Relaxed structures: R-3m Bi3Se4(0001) on P63/mmc MoSe2(0001)

4 cells of Bi3Se4(0001) on 7 of MoSe2(0001), with [2-1-10] along [5-4-10]; the film is strained by +1.2% and +1.2% in the plane and −1.8% along its normal. The learned potential PET-MAD placed the film on the substrate, for up to three pairs of terminations. DFT then relaxed up to 6 Å on each side of the interface, with the rest of the substrate held and the rest of the film rigid, and the same atoms of each slab alone.

The strained slab of R-3m Bi3Se4(0001) alone (12 Bi and 16 Se atoms), relaxed in r2SCAN+rVV10:
28
Lattice="-1.655 8.5995 0 -6.6199 -5.733 0 0 0 23.04" pbc="T T F"
Se -4.229 -3.39 6.653
Se -0.919 -0.524 6.653
Se -5.057 0.909 6.653
Se -1.746 3.776 6.653
Bi -6.677 -3.77 8.009
Bi -3.367 -0.903 8.009
Bi -7.505 0.53 8.009
Bi -4.195 3.396 8.01
Se -5.885 -1.482 9.938
Se -2.575 1.384 9.938
Se -6.712 2.817 9.938
Se -3.403 5.683 9.938
Bi -4.203 -3.318 11.519
Bi -0.893 -0.451 11.519
Bi -5.03 0.982 11.519
Bi -1.72 3.849 11.519
Se -6.686 -3.796 13.121
Se -3.376 -0.929 13.121
Se -7.514 0.504 13.121
Se -4.204 3.37 13.121
Bi -5.861 -1.403 15.071
Bi -2.551 1.463 15.071
Bi -6.689 2.896 15.071
Bi -3.378 5.763 15.071
Se -4.207 -3.318 16.431
Se -0.897 -0.451 16.431
Se -5.035 0.982 16.431
Se -1.725 3.849 16.431
